Relaxed structures from a DFT study of these cases:
- interstitial Cl in Nb3Al (Pm-3n)
- Cl on Al's site in Nb3Al (Pm-3n)
- off-center Cl on Nb's site in Nb3Al (Pm-3n)

They can include metastable forms and reference structures, such as a clean host or a free molecule. Learned potentials proposed many of the starting structures, and made any amorphous part.

A periodic cell (Al54ClNb162), relaxed in r2SCAN:
217
Lattice="15.5589 0 0 0 15.5589 0 0 0 15.5589" pbc="T T T"
Al 10.327 0.005 0.007
Nb 2.57 1.297 0.023
Nb 7.723 1.294 0.031
Nb 2.561 3.927 0.027
Al 5.164 5.17 0.012
Nb 7.734 6.5 0.026
Nb 12.917 6.54 0.016
Nb 2.591 9.076 0.003
Nb 7.758 11.677 0.032
Nb 12.953 11.689 0.017
Nb 2.566 14.225 0.032
Al 5.151 15.53 0.035
Nb 15.133 3.088 1.126
Nb 5.159 2.593 1.314
Nb 10.285 2.641 1.274
Nb 5.186 7.782 1.301
Nb 10.349 7.836 1.293
Nb 0.004 7.874 1.304
Nb 0.065 12.945 1.32
Nb 5.256 12.927 1.306
Nb 10.382 13.003 1.297
Cl 0.757 1.297 1.836
Nb 1.273 5.207 2.529
Nb 11.627 5.206 2.541
Nb 9.07 0.019 2.604
Nb 14.265 0.004 2.615
Al 7.756 2.583 2.603
Al 12.846 2.584 2.597
Nb 3.917 5.243 2.634
Nb 6.477 5.162 2.576
Nb 9.068 5.195 2.628
Al 2.602 7.757 2.596
Al 7.783 7.775 2.598
Al 12.966 7.807 2.58
Nb 1.289 10.278 2.589
Nb 3.937 10.308 2.592
Nb 6.499 10.353 2.601
Nb 9.09 10.387 2.589
Nb 11.665 10.362 2.593
Nb 14.269 10.411 2.58
Al 2.702 12.753 2.598
Al 7.804 12.963 2.609
Al 12.962 12.984 2.581
Nb 3.946 15.518 2.648
Nb 6.459 15.516 2.636
Nb 11.65 15.531 2.587
Al 2.761 2.712 2.717
Nb 14.24 5.232 2.653
Nb 1.467 15.065 3.019
Nb 5.249 2.548 3.948
Nb 10.341 2.563 3.889
Nb 15.537 2.59 3.887
Nb 0.013 7.741 3.883
Nb 5.212 7.74 3.902
Nb 10.394 7.749 3.888
Nb 5.241 12.937 3.934
Nb 10.368 12.946 3.896
Nb 15.499 12.92 3.912
Nb 13.025 3.867 5.149
Nb 13.005 9.076 5.147
Nb 13.003 14.285 5.127
Al 10.387 0.004 5.187
Nb 7.772 1.296 5.23
Nb 12.95 1.297 5.202
Nb 2.612 3.882 5.231
Nb 7.823 3.884 5.175
Al 0.012 5.168 5.19
Al 5.194 5.168 5.204
Al 10.39 5.183 5.179
Nb 2.576 6.464 5.199
Nb 7.759 6.481 5.225
Nb 12.953 6.482 5.194
Nb 2.646 9.066 5.19
Nb 7.842 9.063 5.17
Al 0.013 10.345 5.186
Al 5.211 10.346 5.193
Al 10.394 10.376 5.182
Nb 2.577 11.612 5.235
Nb 7.761 11.661 5.219
Nb 12.958 11.671 5.199
Nb 7.839 14.249 5.189
Al 5.236 15.536 5.249
Al 15.555 0.009 5.306
Nb 2.621 1.268 5.266
Nb 2.727 14.208 5.342
Nb 0.006 2.621 6.502
Nb 5.157 2.612 6.518
Nb 10.355 2.625 6.484
Nb 0.001 7.79 6.487
Nb 5.185 7.78 6.501
Nb 10.365 7.809 6.474
Nb 0.052 12.946 6.525
Nb 5.21 12.929 6.521
Nb 10.393 12.998 6.48
Nb 3.886 0.039 7.819
Nb 9.071 0.031 7.766
Nb 14.263 0.03 7.812
Al 2.587 2.588 7.825
Al 7.778 2.587 7.793
Al 12.965 2.589 7.765
Nb 1.296 5.149 7.77
Nb 3.889 5.203 7.803
Nb 6.494 5.151 7.781
Nb 9.076 5.211 7.782
Nb 11.672 5.154 7.759
Nb 14.256 5.206 7.784
Al 2.6 7.762 7.781
Al 7.789 7.772 7.782
Al 12.97 7.776 7.758
Nb 1.3 10.316 7.803
Nb 6.501 10.333 7.796
Nb 11.678 10.343 7.787
Nb 3.898 10.38 7.766
Nb 9.087 10.398 7.758
Nb 14.264 10.403 7.758
Al 7.794 12.957 7.792
Al 12.973 12.97 7.762
Nb 11.668 15.527 7.797
Al 2.599 12.933 7.858
Nb 1.319 15.511 7.867
Nb 6.501 15.51 7.854
Nb 5.2 2.56 9.107
Nb 10.386 2.562 9.081
Nb 15.548 2.574 9.082
Nb 0.004 7.765 9.062
Nb 5.21 7.751 9.078
Nb 10.394 7.754 9.065
Nb 10.37 12.941 9.076
Nb 5.194 12.961 9.108
Nb 15.524 12.957 9.084
Nb 7.795 3.887 10.35
Nb 12.963 3.903 10.313
Al 15.543 5.189 10.348
Nb 2.625 9.083 10.349
Nb 7.814 9.076 10.338
Nb 12.982 9.09 10.31
Nb 12.977 14.268 10.329
Al 10.359 0.006 10.374
Al 15.549 0.01 10.396
Nb 2.563 1.3 10.43
Nb 7.732 1.297 10.42
Nb 12.922 1.297 10.38
Nb 2.61 3.902 10.382
Al 5.18 5.182 10.384
Al 10.36 5.195 10.358
Nb 2.561 6.475 10.394
Nb 7.746 6.484 10.405
Nb 12.933 6.491 10.391
Al 5.191 10.368 10.367
Al 10.37 10.38 10.363
Al 15.554 10.377 10.369
Nb 2.567 11.652 10.418
Nb 7.747 11.668 10.407
Nb 12.927 11.671 10.393
Nb 2.611 14.271 10.411
Nb 7.802 14.265 10.357
Al 5.173 15.555 10.424
Nb 5.138 2.617 11.692
Nb 10.298 2.642 11.651
Nb 15.516 2.636 11.693
Nb 5.18 7.798 11.667
Nb 10.356 7.819 11.651
Nb 15.551 7.799 11.653
Nb 0.017 12.99 11.675
Nb 5.191 12.958 11.679
Nb 10.371 13.002 11.658
Nb 14.204 0.046 12.903
Al 12.903 2.616 12.916
Nb 1.287 5.225 12.896
Nb 11.631 5.223 12.943
Nb 14.218 5.215 12.911
Al 12.959 7.806 12.941
Nb 3.902 10.401 12.943
Nb 9.074 10.401 12.942
Nb 14.25 10.413 12.94
Nb 1.279 0 12.993
Nb 3.847 0.04 13.01
Nb 9.045 0.033 12.952
Al 2.558 2.622 13.001
Al 7.728 2.597 12.979
Nb 3.876 5.206 12.998
Nb 6.473 5.194 12.961
Nb 9.045 5.191 12.958
Al 2.597 7.801 12.958
Al 7.785 7.784 12.961
Nb 1.292 10.37 12.966
Nb 6.485 10.354 12.972
Nb 11.651 10.372 12.967
Al 2.581 12.982 12.988
Al 7.768 12.97 12.973
Al 12.948 12.984 12.958
Nb 6.46 15.535 13.014
Nb 11.634 15.54 12.995
Nb 15.504 2.634 14.206
Nb 0.001 7.844 14.215
Nb 15.518 12.909 14.235
Nb 5.142 2.553 14.305
Nb 10.333 2.555 14.266
Nb 5.209 7.751 14.25
Nb 10.386 7.772 14.254
Nb 5.154 12.946 14.276
Nb 10.349 12.949 14.263
Nb 12.81 3.944 15.425
Al 15.435 15.44 15.391
Nb 12.886 1.325 15.531
Nb 7.741 3.881 15.541
Al 15.554 5.4 15.45
Nb 2.616 6.501 15.542
Nb 7.803 9.069 15.527
Nb 12.962 9.086 15.506
Nb 2.61 11.651 15.536
Nb 7.77 14.25 15.542
Nb 12.921 14.27 15.54
Al 10.294 5.219 15.553
Al 5.194 10.351 15.555
Al 10.371 10.39 15.552
Al 15.556 10.395 15.55

A periodic cell (Al54ClNb162), relaxed in r2SCAN:
217
Lattice="15.5589 0 0 0 15.5589 0 0 0 15.5589" pbc="T T T"
Al 5.251 0.016 0.013
Nb 2.598 1.323 0.005
Nb 7.769 1.314 0.038
Al 0.002 5.273 0.003
Nb 2.61 6.498 0.009
Nb 7.777 6.493 0.039
Nb 12.943 6.497 0.021
Al 5.205 10.358 0.007
Al 10.38 10.382 0.002
Nb 2.602 11.622 0.01
Nb 13.007 11.688 0.031
Al 10.284 15.554 0.001
Nb 12.724 1.369 0.079
Nb 7.793 11.676 0.057
Cl 0.767 14.841 0.797
Nb 5.197 2.628 1.289
Nb 10.354 2.638 1.294
Nb 15.553 2.729 1.304
Nb 0.024 7.776 1.316
Nb 5.219 7.803 1.296
Nb 10.383 7.817 1.295
Nb 5.238 12.979 1.302
Nb 10.365 12.994 1.307
Nb 15.486 12.696 1.385
Nb 6.484 0.021 2.629
Nb 11.688 0.033 2.589
Al 2.615 2.624 2.589
Al 7.772 2.596 2.599
Al 12.958 2.616 2.605
Nb 1.307 5.222 2.598
Nb 3.911 5.169 2.594
Nb 6.48 5.208 2.598
Nb 9.076 5.169 2.592
Nb 11.648 5.229 2.594
Nb 14.275 5.171 2.578
Al 2.618 7.774 2.593
Al 7.789 7.779 2.6
Al 12.973 7.781 2.59
Nb 1.304 10.343 2.61
Nb 3.928 10.342 2.609
Nb 14.267 10.35 2.619
Nb 6.496 10.385 2.618
Nb 9.088 10.357 2.595
Nb 11.648 10.379 2.606
Al 2.636 12.926 2.636
Al 7.792 12.969 2.618
Al 12.953 12.972 2.606
Nb 3.948 15.551 2.602
Nb 9.066 15.554 2.6
Nb 14.242 15.556 2.604
Nb 1.411 0.118 2.908
Nb 0.006 2.557 3.872
Nb 5.195 2.572 3.915
Nb 10.356 2.575 3.902
Nb 5.192 7.749 3.9
Nb 10.369 7.75 3.891
Nb 0.005 7.77 3.883
Nb 5.199 12.925 3.929
Nb 10.376 12.93 3.909
Nb 15.553 12.96 3.937
Al 10.383 0.006 5.178
Nb 2.665 1.301 5.223
Nb 7.823 1.3 5.229
Nb 13.004 1.293 5.17
Nb 2.58 3.918 5.191
Nb 7.759 3.893 5.161
Nb 12.941 3.903 5.165
Al 0.009 5.181 5.177
Al 5.202 5.188 5.193
Al 10.382 5.192 5.186
Nb 2.639 6.473 5.201
Nb 7.822 6.484 5.228
Nb 13.008 6.48 5.201
Nb 2.583 9.068 5.182
Nb 7.762 9.065 5.166
Nb 12.935 9.065 5.172
Al 0.011 10.355 5.2
Al 5.205 10.362 5.201
Al 10.378 10.368 5.194
Nb 2.647 11.636 5.214
Nb 12.997 11.648 5.212
Nb 7.819 11.664 5.235
Nb 2.594 14.257 5.229
Nb 7.769 14.266 5.175
Nb 12.942 14.274 5.164
Al 5.214 15.556 5.213
Al 15.549 15.55 5.266
Nb 0.014 2.611 6.482
Nb 5.206 2.631 6.498
Nb 10.382 2.627 6.469
Nb 0.016 7.774 6.495
Nb 5.215 7.802 6.495
Nb 10.389 7.806 6.487
Nb 0.007 12.94 6.484
Nb 5.207 12.977 6.495
Nb 10.381 13.004 6.475
Nb 1.321 0.025 7.801
Nb 6.497 0.035 7.813
Nb 11.67 0.041 7.771
Al 2.593 2.591 7.786
Al 7.785 2.594 7.784
Al 12.968 2.597 7.76
Nb 3.892 5.149 7.768
Nb 1.298 5.227 7.788
Nb 6.492 5.219 7.797
Nb 9.08 5.152 7.763
Nb 11.667 5.221 7.793
Nb 14.264 5.153 7.755
Al 2.599 7.774 7.781
Al 7.786 7.774 7.785
Al 12.966 7.773 7.781
Nb 3.898 10.323 7.775
Nb 9.076 10.33 7.773
Nb 14.258 10.328 7.773
Nb 1.295 10.388 7.797
Nb 6.495 10.396 7.798
Nb 11.668 10.399 7.793
Al 2.592 12.942 7.791
Al 7.782 12.961 7.787
Al 12.964 12.96 7.767
Nb 3.885 15.504 7.78
Nb 9.068 15.523 7.753
Nb 14.244 15.521 7.761
Nb 5.174 2.557 9.083
Nb 10.366 2.572 9.074
Nb 15.553 2.616 9.062
Nb 5.18 7.745 9.077
Nb 10.359 7.749 9.079
Nb 15.546 7.782 9.066
Nb 5.176 12.93 9.09
Nb 10.361 12.925 9.073
Nb 15.542 12.949 9.062
Nb 2.556 3.917 10.337
Nb 7.747 3.892 10.339
Nb 12.928 3.908 10.34
Nb 7.749 9.069 10.341
Nb 12.926 9.086 10.348
Nb 2.563 14.25 10.346
Nb 7.739 14.262 10.338
Nb 12.917 14.263 10.325
Al 0 15.555 10.286
Al 10.359 0.003 10.356
Nb 2.605 1.284 10.387
Nb 7.792 1.294 10.405
Nb 12.97 1.31 10.352
Al 5.186 5.183 10.369
Al 10.365 5.188 10.368
Al 15.552 5.198 10.365
Nb 2.63 6.484 10.385
Nb 7.804 6.48 10.407
Nb 12.983 6.485 10.396
Nb 2.552 9.082 10.355
Al 5.188 10.363 10.375
Al 10.361 10.369 10.374
Al 15.548 10.376 10.374
Nb 2.624 11.647 10.392
Nb 7.806 11.669 10.412
Nb 12.977 11.654 10.379
Al 5.172 15.556 10.387
Nb 10.369 2.624 11.648
Nb 15.556 2.578 11.616
Nb 5.208 12.984 11.647
Nb 10.353 13 11.641
Nb 5.189 2.626 11.66
Nb 0.007 7.801 11.67
Nb 5.207 7.804 11.667
Nb 10.381 7.808 11.664
Nb 15.541 12.971 11.684
Nb 14.182 15.474 12.711
Nb 1.301 0.027 12.834
Al 2.595 2.602 12.944
Nb 3.9 5.175 12.948
Nb 9.071 5.159 12.944
Nb 14.248 5.202 12.939
Al 2.589 12.949 12.945
Nb 9.061 15.535 12.93
Nb 6.476 0.014 12.965
Nb 11.614 0.025 12.987
Al 7.756 2.59 12.961
Al 12.965 2.588 12.967
Nb 1.294 5.231 12.957
Nb 6.47 5.209 12.974
Nb 11.645 5.218 12.971
Al 2.596 7.788 12.964
Al 7.781 7.775 12.966
Al 12.959 7.796 12.965
Nb 3.91 10.34 12.959
Nb 1.288 10.389 12.961
Nb 6.493 10.387 12.967
Nb 9.076 10.352 12.966
Nb 11.652 10.39 12.964
Nb 14.263 10.385 12.968
Al 12.937 12.949 12.956
Al 7.779 12.966 12.971
Nb 3.865 15.529 12.997
Nb 10.325 2.58 14.25
Nb 0.047 2.835 14.191
Nb 15.548 7.79 14.242
Nb 15.542 12.952 14.228
Nb 5.139 2.559 14.27
Nb 5.181 7.744 14.262
Nb 10.358 7.759 14.264
Nb 5.19 12.907 14.265
Nb 10.361 12.946 14.273
Al 15.069 0.468 15.061
Nb 2.579 3.878 15.525
Nb 7.752 3.888 15.518
Nb 12.976 3.941 15.528
Nb 2.616 9.076 15.542
Nb 7.784 9.063 15.524
Nb 12.947 9.08 15.536
Al 0.008 10.305 15.545
Nb 2.865 14.165 15.462
Nb 7.78 14.242 15.535
Nb 12.826 14.253 15.522
Al 5.179 5.185 15.557
Al 10.357 5.193 15.555

A periodic cell (Al53ClNb162), relaxed in r2SCAN:
216
Lattice="15.5589 0 0 0 15.5589 0 0 0 15.5589" pbc="T T T"
Al 5.199 0.008 0
Nb 2.61 3.876 0.019
Nb 7.799 3.886 0.022
Nb 12.989 3.897 0.014
Al 0 5.248 0
Al 5.181 5.18 0.001
Al 10.365 5.187 0.002
Nb 2.644 9.071 0.009
Nb 7.812 9.077 0.022
Nb 12.972 9.067 0.011
Nb 2.738 14.199 0.004
Nb 12.919 14.193 0.005
Nb 7.807 14.259 0.017
Cl 15.452 0.526 0.321
Nb 5.137 2.557 1.291
Nb 10.359 2.561 1.291
Nb 5.159 7.76 1.292
Nb 10.336 7.762 1.293
Nb 15.527 7.787 1.31
Nb 15.526 12.834 1.303
Nb 5.164 12.95 1.296
Nb 10.363 12.953 1.292
Nb 15.528 2.777 1.373
Nb 3.884 0.024 2.619
Nb 9.082 0.031 2.631
Al 2.583 2.602 2.592
Al 7.778 2.596 2.591
Al 12.963 2.613 2.601
Nb 1.302 5.181 2.568
Nb 3.895 5.215 2.631
Nb 6.479 5.162 2.554
Nb 9.076 5.215 2.631
Nb 11.654 5.174 2.563
Nb 14.263 5.228 2.631
Al 2.602 7.794 2.592
Al 7.78 7.78 2.593
Al 12.962 7.795 2.595
Nb 6.487 10.35 2.56
Nb 1.297 10.365 2.553
Nb 3.912 10.412 2.63
Nb 9.077 10.404 2.629
Nb 11.651 10.358 2.568
Nb 14.266 10.417 2.614
Al 2.598 12.979 2.597
Al 7.788 12.975 2.595
Al 12.963 12.981 2.601
Nb 1.306 15.545 2.597
Nb 6.485 15.541 2.563
Nb 11.672 15.541 2.567
Nb 14.232 0.035 2.676
Nb 0.025 2.587 3.914
Nb 5.208 2.626 3.888
Nb 10.404 2.628 3.897
Nb 0.04 7.804 3.886
Nb 5.226 7.811 3.892
Nb 10.401 7.809 3.892
Nb 0.026 13.004 3.867
Nb 5.223 12.989 3.901
Nb 10.4 12.993 3.906
Al 5.182 0.002 5.181
Al 10.371 0.003 5.193
Nb 2.554 1.288 5.153
Nb 7.744 1.297 5.159
Nb 12.937 1.29 5.163
Nb 2.633 3.902 5.209
Nb 7.812 3.892 5.213
Nb 12.987 3.906 5.216
Al -0.001 5.194 5.192
Al 5.189 5.19 5.188
Al 10.369 5.192 5.19
Nb 2.563 6.491 5.171
Nb 7.747 6.482 5.163
Nb 12.928 6.491 5.172
Nb 2.63 9.083 5.209
Nb 7.81 9.076 5.214
Nb 12.998 9.08 5.211
Al 0 10.377 5.178
Al 5.19 10.373 5.19
Al 10.368 10.373 5.189
Nb 2.564 11.663 5.158
Nb 7.748 11.672 5.167
Nb 12.928 11.661 5.161
Nb 2.621 14.268 5.191
Nb 7.811 14.27 5.214
Nb 12.992 14.265 5.204
Al 15.555 15.557 5.212
Nb 5.154 2.567 6.481
Nb 10.34 2.57 6.485
Nb 15.526 2.598 6.485
Nb 5.153 7.756 6.482
Nb 10.338 7.756 6.485
Nb 15.525 7.769 6.488
Nb 5.156 12.939 6.481
Nb 10.342 12.934 6.485
Nb 15.53 12.94 6.478
Nb 1.297 5.159 7.749
Nb 6.481 5.152 7.745
Nb 11.665 5.155 7.746
Nb 1.293 10.34 7.74
Nb 6.486 10.338 7.744
Nb 11.667 10.337 7.742
Nb 6.478 15.53 7.74
Nb 3.882 0.029 7.804
Nb 9.078 0.032 7.817
Nb 14.256 0.024 7.813
Al 2.589 2.594 7.778
Al 7.778 2.591 7.78
Al 12.965 2.59 7.785
Nb 3.891 5.217 7.817
Nb 9.074 5.215 7.816
Nb 14.262 5.215 7.818
Al 2.594 7.779 7.779
Al 7.779 7.776 7.778
Al 12.965 7.776 7.782
Nb 3.893 10.4 7.815
Nb 9.073 10.4 7.812
Nb 14.267 10.399 7.814
Al 2.592 12.959 7.773
Al 7.78 12.968 7.778
Al 12.967 12.957 7.78
Nb 1.303 15.525 7.754
Nb 11.675 15.523 7.755
Nb 0.024 2.608 9.073
Nb 5.217 2.62 9.075
Nb 10.4 2.618 9.077
Nb 0.035 7.788 9.075
Nb 5.225 7.802 9.076
Nb 10.404 7.801 9.077
Nb 0.031 12.96 9.065
Nb 5.218 12.988 9.074
Nb 10.404 12.995 9.078
Nb 7.748 6.477 10.344
Nb 7.746 11.667 10.34
Al 15.55 15.552 10.342
Al 5.182 -0.001 10.366
Al 10.38 -0.001 10.378
Nb 2.554 1.292 10.361
Nb 7.746 1.292 10.351
Nb 12.945 1.291 10.373
Nb 2.634 3.897 10.392
Nb 7.81 3.886 10.398
Nb 12.986 3.895 10.392
Al 0 5.183 10.377
Al 5.19 5.185 10.374
Al 10.368 5.184 10.373
Nb 2.562 6.478 10.352
Nb 12.932 6.475 10.354
Nb 2.632 9.073 10.388
Nb 7.81 9.071 10.394
Nb 12.994 9.07 10.39
Al 0.001 10.364 10.373
Al 5.191 10.367 10.368
Al 10.368 10.367 10.365
Nb 2.566 11.649 10.352
Nb 12.934 11.651 10.356
Nb 2.622 14.263 10.384
Nb 7.814 14.27 10.394
Nb 12.997 14.257 10.395
Nb 5.159 12.935 11.648
Nb 5.146 2.567 11.668
Nb 10.351 2.567 11.672
Nb 15.534 2.566 11.669
Nb 10.334 7.749 11.666
Nb 5.157 7.753 11.667
Nb 15.523 7.762 11.676
Nb 10.347 12.932 11.655
Nb 15.53 12.956 11.675
Nb 1.322 15.515 12.822
Nb 1.296 5.148 12.941
Nb 6.48 5.156 12.933
Nb 11.654 5.153 12.932
Nb 1.295 10.347 12.93
Nb 6.487 10.343 12.921
Nb 11.653 10.338 12.919
Nb 6.482 15.531 12.922
Nb 11.7 15.54 12.941
Nb 3.875 0.027 13.011
Nb 9.076 0.021 12.986
Al 2.584 2.589 12.979
Al 7.775 2.588 12.967
Al 12.971 2.586 12.977
Nb 3.897 5.2 13.003
Nb 9.075 5.206 13.004
Nb 14.265 5.186 13.003
Al 2.599 7.773 12.966
Al 7.779 7.774 12.965
Al 12.961 7.767 12.968
Nb 3.911 10.391 12.994
Nb 9.076 10.395 12.997
Nb 14.263 10.387 12.996
Al 2.604 12.95 12.951
Al 7.783 12.967 12.955
Al 12.963 12.952 12.957
Nb 14.277 15.555 12.959
Nb 0.013 2.703 14.209
Nb 0.031 12.851 14.232
Nb 5.195 2.606 14.268
Nb 10.414 2.609 14.269
Nb 0.036 7.791 14.251
Nb 5.224 7.806 14.266
Nb 10.402 7.812 14.265
Nb 5.218 12.993 14.257
Nb 10.413 13.002 14.255
Nb 2.525 1.241 15.543
Nb 7.751 1.287 15.533
Nb 2.579 6.49 15.547
Nb 7.747 6.48 15.537
Nb 2.558 11.67 15.542
Nb 7.762 11.684 15.531
Nb 12.953 11.673 15.541
Al 10.362 0.004 15.557
Nb 12.918 1.304 15.553
Nb 12.926 6.492 15.556
Al 0.004 10.326 15.553
Al 5.201 10.379 15.556
Al 10.372 10.384 15.557

A periodic cell (Al54ClNb161), relaxed in r2SCAN:
216
Lattice="15.5589 0 0 0 15.5589 0 0 0 15.5589" pbc="T T T"
Al 10.372 -0.001 0.01
Nb 2.538 1.28 0.022
Nb 7.734 1.285 0.008
Nb 12.956 1.278 0.019
Nb 13.025 3.872 0.006
Al 10.388 5.183 0.003
Nb 2.565 6.485 0.003
Nb 7.753 6.483 0.005
Nb 12.997 9.059 0.001
Al 0.005 10.348 -0.002
Al 10.38 10.376 0.001
Nb 7.743 11.677 0.01
Nb 12.952 11.665 0.009
Nb 13 14.267 0.041
Al 5.171 15.554 0.019
Nb 5.202 2.562 1.3
Nb 10.4 2.589 1.306
Nb 0.021 2.656 1.258
Nb 0.012 7.775 1.298
Nb 5.206 7.792 1.289
Nb 10.384 7.78 1.299
Nb 15.539 12.895 1.308
Nb 5.165 12.993 1.32
Nb 10.364 12.966 1.306
Nb 9.071 0.024 2.593
Cl 1.257 0.782 2.593
Al 13.01 2.55 2.593
Al 7.801 2.59 2.593
Al 2.758 2.868 2.593
Nb 6.508 5.141 2.593
Nb 11.688 5.145 2.593
Nb 1.291 5.209 2.593
Nb 9.082 5.225 2.593
Nb 14.285 5.171 2.593
Nb 3.949 5.334 2.593
Al 2.604 7.8 2.593
Al 7.792 7.791 2.593
Al 12.981 7.763 2.593
Nb 1.31 10.311 2.593
Nb 11.668 10.32 2.593
Nb 3.906 10.377 2.593
Nb 6.481 10.357 2.593
Nb 9.08 10.426 2.593
Nb 14.264 10.42 2.593
Al 2.594 12.899 2.593
Al 7.77 12.982 2.593
Al 12.956 12.964 2.593
Nb 3.803 15.546 2.593
Nb 11.716 15.537 2.593
Nb 14.364 15.498 2.593
Nb 6.452 15.554 2.593
Nb 5.202 2.562 3.886
Nb 10.4 2.589 3.881
Nb 0.021 2.656 3.928
Nb 0.012 7.775 3.889
Nb 5.206 7.792 3.897
Nb 10.384 7.78 3.887
Nb 15.539 12.895 3.879
Nb 5.165 12.993 3.866
Nb 10.364 12.966 3.88
Nb 13 14.267 5.146
Al 10.372 -0.001 5.176
Nb 2.538 1.28 5.164
Nb 7.734 1.285 5.179
Nb 12.956 1.278 5.168
Nb 2.644 3.899 5.215
Nb 7.835 3.884 5.191
Nb 13.025 3.872 5.18
Al 0.009 5.192 5.197
Al 5.204 5.178 5.188
Al 10.388 5.183 5.183
Nb 2.565 6.485 5.183
Nb 7.753 6.483 5.182
Nb 12.935 6.487 5.191
Nb 2.642 9.074 5.194
Nb 7.826 9.082 5.195
Nb 12.997 9.059 5.185
Al 0.005 10.348 5.188
Al 5.192 10.383 5.192
Al 10.38 10.376 5.186
Nb 2.566 11.678 5.195
Nb 7.743 11.677 5.176
Nb 12.952 11.665 5.177
Nb 7.811 14.266 5.19
Al 5.171 15.554 5.167
Nb 2.643 14.23 5.271
Al 15.506 15.526 5.333
Nb 5.172 2.574 6.471
Nb 10.375 2.586 6.473
Nb 15.555 2.596 6.487
Nb 0.006 7.769 6.491
Nb 5.191 7.778 6.491
Nb 10.378 7.778 6.48
Nb 15.537 12.932 6.487
Nb 5.152 12.978 6.483
Nb 10.359 12.972 6.476
Nb 3.875 0.031 7.746
Nb 9.069 0.033 7.772
Nb 14.238 0.02 7.839
Al 2.593 2.581 7.776
Al 7.777 2.585 7.776
Al 12.963 2.587 7.775
Nb 1.302 5.135 7.785
Nb 6.491 5.136 7.781
Nb 11.672 5.138 7.786
Nb 3.896 5.218 7.779
Nb 9.078 5.224 7.772
Nb 14.256 5.225 7.781
Al 2.598 7.773 7.782
Al 7.785 7.774 7.779
Al 12.967 7.775 7.782
Nb 1.296 10.324 7.782
Nb 6.484 10.317 7.788
Nb 11.665 10.319 7.786
Nb 3.889 10.412 7.781
Nb 9.071 10.423 7.771
Nb 14.255 10.412 7.774
Al 2.578 12.954 7.804
Al 7.764 12.964 7.777
Al 12.949 12.959 7.77
Nb 1.297 15.523 7.825
Nb 6.476 15.514 7.786
Nb 11.664 15.515 7.763
Nb 5.189 2.591 9.079
Nb 10.371 2.59 9.074
Nb 15.557 2.59 9.08
Nb 0.003 7.774 9.077
Nb 5.192 7.775 9.072
Nb 10.372 7.776 9.08
Nb 5.18 12.963 9.091
Nb 10.359 12.961 9.075
Nb 15.54 12.956 9.079
Al 5.17 -0.001 10.373
Nb 2.538 1.299 10.373
Nb 7.722 1.29 10.373
Nb 12.91 1.292 10.373
Nb 2.638 3.892 10.373
Nb 7.822 3.883 10.373
Nb 13.004 3.89 10.373
Al 5.19 5.182 10.373
Al 10.368 5.181 10.373
Al 15.554 5.182 10.373
Nb 2.545 6.471 10.373
Nb 7.737 6.478 10.373
Nb 12.913 6.473 10.373
Nb 2.634 9.07 10.373
Nb 7.819 9.071 10.373
Nb 13.003 9.076 10.373
Al 5.18 10.365 10.373
Al 10.361 10.37 10.373
Al 15.552 10.364 10.373
Nb 2.54 11.655 10.373
Nb 7.725 11.665 10.373
Nb 12.912 11.655 10.373
Nb 2.622 14.266 10.373
Nb 7.814 14.265 10.373
Nb 12.991 14.25 10.373
Al 10.364 15.555 10.373
Al 15.548 15.554 10.373
Nb 5.189 2.591 11.667
Nb 10.371 2.59 11.671
Nb 15.557 2.59 11.665
Nb 0.003 7.774 11.668
Nb 5.192 7.775 11.673
Nb 10.372 7.776 11.666
Nb 5.18 12.963 11.655
Nb 10.359 12.961 11.671
Nb 15.54 12.956 11.666
Nb 14.238 0.02 12.906
Al 2.578 12.954 12.941
Nb 1.297 15.523 12.921
Nb 3.875 0.031 13
Nb 9.069 0.033 12.973
Al 2.593 2.581 12.97
Al 7.777 2.585 12.969
Al 12.963 2.587 12.97
Nb 1.302 5.135 12.96
Nb 6.491 5.136 12.964
Nb 11.672 5.138 12.959
Nb 3.896 5.218 12.966
Nb 9.078 5.224 12.973
Nb 14.256 5.225 12.964
Al 2.598 7.773 12.963
Al 7.785 7.774 12.966
Al 12.967 7.775 12.964
Nb 1.296 10.324 12.963
Nb 6.484 10.317 12.957
Nb 11.665 10.319 12.959
Nb 3.889 10.412 12.964
Nb 9.071 10.423 12.974
Nb 14.255 10.412 12.971
Al 7.764 12.964 12.969
Al 12.949 12.959 12.976
Nb 6.476 15.514 12.959
Nb 11.664 15.515 12.982
Nb 5.172 2.574 14.274
Nb 10.375 2.586 14.272
Nb 15.555 2.596 14.258
Nb 0.006 7.769 14.254
Nb 5.191 7.778 14.254
Nb 10.378 7.778 14.265
Nb 15.537 12.932 14.258
Nb 5.152 12.978 14.262
Nb 10.359 12.972 14.269
Al 15.506 15.526 15.413
Nb 2.644 3.899 15.53
Al 0.009 5.192 15.548
Nb 2.643 14.23 15.475
Nb 7.835 3.884 15.555
Al 5.204 5.178 15.557
Nb 12.935 6.487 15.554
Nb 2.642 9.074 15.551
Nb 7.826 9.082 15.551
Al 5.192 10.383 15.553
Nb 2.566 11.678 15.55
Nb 7.811 14.266 15.555
